Relaxed structures from a DFT study of the reaction SiCl2(g) → SiCl2* (addition to dangling bonds; the Si atom bridges the two sites) at the two atoms of one dimer (bare Ge and bare Ge) on otherwise Cl-covered Si(001)-2×1

They can include metastable forms and reference structures, such as a clean host or a free molecule. Learned potentials proposed many of the starting structures, and made any amorphous part.

A slab (Cl16Ge2H32Si111), relaxed in r2SCAN+rVV10 with the first 64 atoms held:
161
Lattice="15.3748 0 0 0 15.3748 0 0 0 27.5" pbc="T T F"
H 1.922 0.789 6
H 5.766 0.789 6
H 9.609 0.789 6
H 13.453 0.789 6
H 1.922 3.055 6
H 5.766 3.055 6
H 9.609 3.055 6
H 13.453 3.055 6
H 1.922 4.633 6
H 5.766 4.633 6
H 9.609 4.633 6
H 13.453 4.633 6
H 1.922 6.899 6
H 5.766 6.899 6
H 9.609 6.899 6
H 13.453 6.899 6
H 1.922 8.476 6
H 5.766 8.476 6
H 9.609 8.476 6
H 13.453 8.476 6
H 1.922 10.742 6
H 5.766 10.742 6
H 9.609 10.742 6
H 13.453 10.742 6
H 1.922 12.32 6
H 5.766 12.32 6
H 9.609 12.32 6
H 13.453 12.32 6
H 1.922 14.586 6
H 5.766 14.586 6
H 9.609 14.586 6
H 13.453 14.586 6
Si 1.922 1.922 6.968
Si 5.766 1.922 6.968
Si 9.609 1.922 6.968
Si 13.453 1.922 6.968
Si 1.922 5.766 6.968
Si 5.766 5.766 6.968
Si 9.609 5.766 6.968
Si 13.453 5.766 6.968
Si 1.922 9.609 6.968
Si 5.766 9.609 6.968
Si 9.609 9.609 6.968
Si 13.453 9.609 6.968
Si 1.922 13.453 6.968
Si 5.766 13.453 6.968
Si 9.609 13.453 6.968
Si 13.453 13.453 6.968
Si 0 1.922 8.327
Si 3.844 1.922 8.327
Si 7.687 1.922 8.327
Si 11.531 1.922 8.327
Si 0 5.766 8.327
Si 3.844 5.766 8.327
Si 7.687 5.766 8.327
Si 11.531 5.766 8.327
Si 0 9.609 8.327
Si 3.844 9.609 8.327
Si 7.687 9.609 8.327
Si 11.531 9.609 8.327
Si 0 13.453 8.327
Si 3.844 13.453 8.327
Si 7.687 13.453 8.327
Si 11.531 13.453 8.327
Si 3.874 0 9.683
Si 7.657 -0.001 9.684
Si 11.559 0 9.685
Si 15.343 0 9.685
Si 3.878 3.843 9.683
Si 7.664 3.844 9.687
Si 11.56 3.844 9.687
Si 15.342 3.845 9.687
Si 3.879 7.688 9.683
Si 7.656 7.685 9.684
Si 11.558 7.687 9.683
Si 15.345 7.686 9.684
Si 3.876 11.532 9.681
Si 7.655 11.534 9.68
Si 11.557 11.531 9.685
Si 15.341 11.531 9.684
Si 1.921 0.003 10.963
Si 1.923 3.845 10.961
Si 9.615 3.849 10.978
Si 1.925 7.689 10.96
Si 9.609 7.679 10.965
Si 1.922 11.535 10.958
Si 9.604 11.529 10.964
Si 9.608 15.372 10.969
Si 5.764 -0.001 11.117
Si 13.451 0 11.12
Si 5.77 3.845 11.115
Si 13.449 3.846 11.126
Si 5.766 7.689 11.12
Si 13.45 7.683 11.115
Si 5.768 11.531 11.114
Si 13.447 11.529 11.121
Si 1.921 1.925 12.286
Si 9.603 1.919 12.291
Si 1.93 5.767 12.283
Si 9.595 5.771 12.309
Si 1.927 9.614 12.278
Si 9.56 9.602 12.278
Si 9.603 13.447 12.291
Si 1.923 13.455 12.284
Si 5.765 1.922 12.51
Si 13.45 1.922 12.521
Si 5.797 5.761 12.509
Si 13.455 5.774 12.529
Si 5.794 9.617 12.51
Si 13.453 9.598 12.516
Si 5.768 13.452 12.512
Si 13.453 13.452 12.518
Si 3.774 5.759 13.746
Si 3.77 9.619 13.741
Si 11.407 9.63 13.72
Si 0.092 1.925 13.768
Si 3.752 1.924 13.765
Si 7.771 1.923 13.771
Si 11.433 1.913 13.772
Si 11.439 5.742 13.788
Si 0.103 5.772 13.77
Si 7.785 5.851 13.794
Si 7.779 9.523 13.8
Si 0.099 9.611 13.764
Si 7.776 13.445 13.776
Si 0.094 13.455 13.766
Si 3.754 13.455 13.763
Si 11.438 13.456 13.77
Si 8.356 3.877 14.943
Si 3.179 7.69 14.946
Ge 10.591 7.697 14.936
Si 10.793 11.523 14.945
Si 0.715 0.003 14.979
Si 3.134 0.001 14.977
Si 8.387 -0.001 14.981
Si 0.717 3.849 14.977
Si 10.774 3.826 14.972
Si 3.137 3.85 14.975
Si 0.766 7.697 14.961
Si 0.721 11.533 14.975
Si 3.14 11.528 14.97
Si 8.37 11.494 14.954
Si 10.806 15.369 14.986
Ge 8.04 7.684 15.42
Cl 0.01 0.004 16.916
Cl 3.834 0.001 16.915
Cl 7.692 0 16.921
Cl 11.432 3.834 16.935
Cl 3.831 3.851 16.916
Cl 7.682 3.89 16.9
Cl 15.369 3.864 16.911
Cl 0.151 7.74 16.933
Cl 3.913 7.693 16.874
Cl 11.59 11.369 16.865
Cl 0.021 11.536 16.916
Cl 3.841 11.526 16.908
Cl 7.71 11.495 16.915
Cl 11.512 15.342 16.924
Si 11.169 7.888 17.234
Cl 12.559 6.927 18.324
Cl 9.862 8.725 18.515

A slab (Cl16Ge2H32Si111), relaxed in r2SCAN+rVV10 with the first 64 atoms held:
161
Lattice="15.3748 0 0 0 15.3748 0 0 0 27.5" pbc="T T F"
H 1.922 0.789 6
H 5.766 0.789 6
H 9.609 0.789 6
H 13.453 0.789 6
H 1.922 3.055 6
H 5.766 3.055 6
H 9.609 3.055 6
H 13.453 3.055 6
H 1.922 4.633 6
H 5.766 4.633 6
H 9.609 4.633 6
H 13.453 4.633 6
H 1.922 6.899 6
H 5.766 6.899 6
H 9.609 6.899 6
H 13.453 6.899 6
H 1.922 8.476 6
H 5.766 8.476 6
H 9.609 8.476 6
H 13.453 8.476 6
H 1.922 10.742 6
H 5.766 10.742 6
H 9.609 10.742 6
H 13.453 10.742 6
H 1.922 12.32 6
H 5.766 12.32 6
H 9.609 12.32 6
H 13.453 12.32 6
H 1.922 14.586 6
H 5.766 14.586 6
H 9.609 14.586 6
H 13.453 14.586 6
Si 1.922 1.922 6.968
Si 5.766 1.922 6.968
Si 9.609 1.922 6.968
Si 13.453 1.922 6.968
Si 1.922 5.766 6.968
Si 5.766 5.766 6.968
Si 9.609 5.766 6.968
Si 13.453 5.766 6.968
Si 1.922 9.609 6.968
Si 5.766 9.609 6.968
Si 9.609 9.609 6.968
Si 13.453 9.609 6.968
Si 1.922 13.453 6.968
Si 5.766 13.453 6.968
Si 9.609 13.453 6.968
Si 13.453 13.453 6.968
Si 0 1.922 8.327
Si 3.844 1.922 8.327
Si 7.687 1.922 8.327
Si 11.531 1.922 8.327
Si 0 5.766 8.327
Si 3.844 5.766 8.327
Si 7.687 5.766 8.327
Si 11.531 5.766 8.327
Si 0 9.609 8.327
Si 3.844 9.609 8.327
Si 7.687 9.609 8.327
Si 11.531 9.609 8.327
Si 0 13.453 8.327
Si 3.844 13.453 8.327
Si 7.687 13.453 8.327
Si 11.531 13.453 8.327
Si 3.871 0 9.682
Si 7.651 0 9.676
Si 11.568 0 9.676
Si 15.347 0 9.682
Si 3.874 3.844 9.683
Si 7.656 3.844 9.68
Si 11.563 3.844 9.68
Si 15.345 3.844 9.683
Si 3.881 7.687 9.691
Si 7.666 7.687 9.696
Si 11.552 7.687 9.696
Si 15.338 7.687 9.691
Si 3.874 11.531 9.683
Si 7.656 11.531 9.68
Si 11.563 11.531 9.68
Si 15.345 11.531 9.683
Si 9.609 0 10.936
Si 1.922 0 10.966
Si 1.922 3.844 10.965
Si 9.609 3.849 10.955
Si 1.922 7.687 10.964
Si 9.609 7.687 11.002
Si 1.922 11.531 10.965
Si 9.609 11.526 10.954
Si 5.762 0 11.113
Si 13.457 0 11.113
Si 5.765 3.845 11.115
Si 13.453 3.845 11.116
Si 5.776 7.687 11.134
Si 13.443 7.687 11.134
Si 5.766 11.53 11.116
Si 13.453 11.53 11.116
Si 1.922 1.922 12.289
Si 9.609 1.916 12.252
Si 9.609 5.749 12.314
Si 1.922 5.766 12.287
Si 1.922 9.609 12.287
Si 9.609 9.626 12.313
Si 1.922 13.452 12.289
Si 9.609 13.459 12.252
Si 5.762 1.921 12.507
Si 13.456 1.921 12.507
Si 5.774 5.757 12.528
Si 13.444 5.757 12.528
Si 5.774 9.617 12.528
Si 13.445 9.618 12.528
Si 5.762 13.453 12.507
Si 13.456 13.453 12.507
Si 7.789 1.91 13.731
Si 11.43 1.91 13.732
Si 7.789 13.465 13.731
Si 11.43 13.466 13.732
Si 0.09 1.921 13.769
Si 3.754 1.922 13.769
Si 7.786 5.72 13.794
Si 11.432 5.72 13.794
Si 0.092 5.764 13.769
Si 3.752 5.765 13.769
Si 0.092 9.61 13.769
Si 3.752 9.61 13.769
Si 7.787 9.655 13.793
Si 11.432 9.656 13.794
Si 0.09 13.453 13.769
Si 3.754 13.453 13.77
Si 0.712 0 14.982
Si 3.132 0 14.982
Si 8.402 0 14.954
Si 10.816 0 14.954
Si 0.714 3.843 14.98
Si 3.13 3.843 14.981
Si 8.391 3.792 14.996
Si 10.827 3.792 14.996
Si 0.71 7.687 14.982
Si 3.134 7.687 14.982
Ge 8.274 7.687 15.044
Ge 10.944 7.687 15.044
Si 0.714 11.531 14.98
Si 3.13 11.531 14.981
Si 8.391 11.583 14.995
Si 10.827 11.583 14.996
Cl 0.008 -0.001 16.917
Cl 3.835 0.001 16.917
Cl 11.519 0 16.889
Cl 7.53 3.679 16.864
Cl 11.69 3.68 16.863
Cl 0.038 3.845 16.926
Cl 3.805 3.847 16.926
Cl 3.868 7.687 16.909
Cl 15.347 7.687 16.908
Cl 0.037 11.529 16.925
Cl 3.805 11.529 16.926
Cl 7.529 11.692 16.863
Cl 11.687 11.694 16.864
Cl 7.699 15.373 16.889
Si 9.609 7.686 16.988
Cl 9.605 6.045 18.176
Cl 9.606 9.328 18.176
